Relaxed crystal structures

ScZr2N3 (Immm), relaxed in PBEsol:
{"group": "Immm", "cell": {"a": 3.196, "b": 4.522, "c": 9.596}, "sites": [["Sc", "2a", 0, 0, 0], ["Zr", "4i", 0, 0, 0.3351], ["N", "2d", 0.5, 0, 0.5], ["N", "4j", 0.5, 0, 0.1647]]}

YZr2N3 (P-3m1), relaxed in r2SCAN:
{"group": "P-3m1", "cell": {"a": 3.299, "c": 8.127}, "sites": [["Y", "1a", 0, 0, 0], ["Zr", "2d", "1/3", "2/3", 0.6605], ["N", "2d", "1/3", "2/3", 0.1813], ["N", "1b", 0, 0, 0.5]]}

Zr6AlTe2 (P-62m), relaxed in r2SCAN:
{"group": "P-62m", "cell": {"a": 7.597, "c": 3.984}, "sites": [["Zr", "3f", 0.4066, 0, 0], ["Zr", "3g", 0.7559, 0, 0.5], ["Al", "1a", 0, 0, 0], ["Te", "2d", "1/3", "2/3", 0.5]]}

Zr2V3Si4 (Pnma), relaxed in r2SCAN:
{"group": "Pnma", "cell": {"a": 6.474, "b": 12.515, "c": 6.614}, "sites": [["Zr", "8d", -0.0038, 0.0955, 0.1704], ["V", "4c", 0.3362, 0.25, -0.0076], ["V", "8d", 0.3376, 0.8755, 0.1696], ["Si", "4c", 0.1985, 0.25, 0.3714], ["Si", "4c", 0.9619, 0.25, 0.8719], ["Si", "8d", 0.1668, 0.9594, 0.457]]}
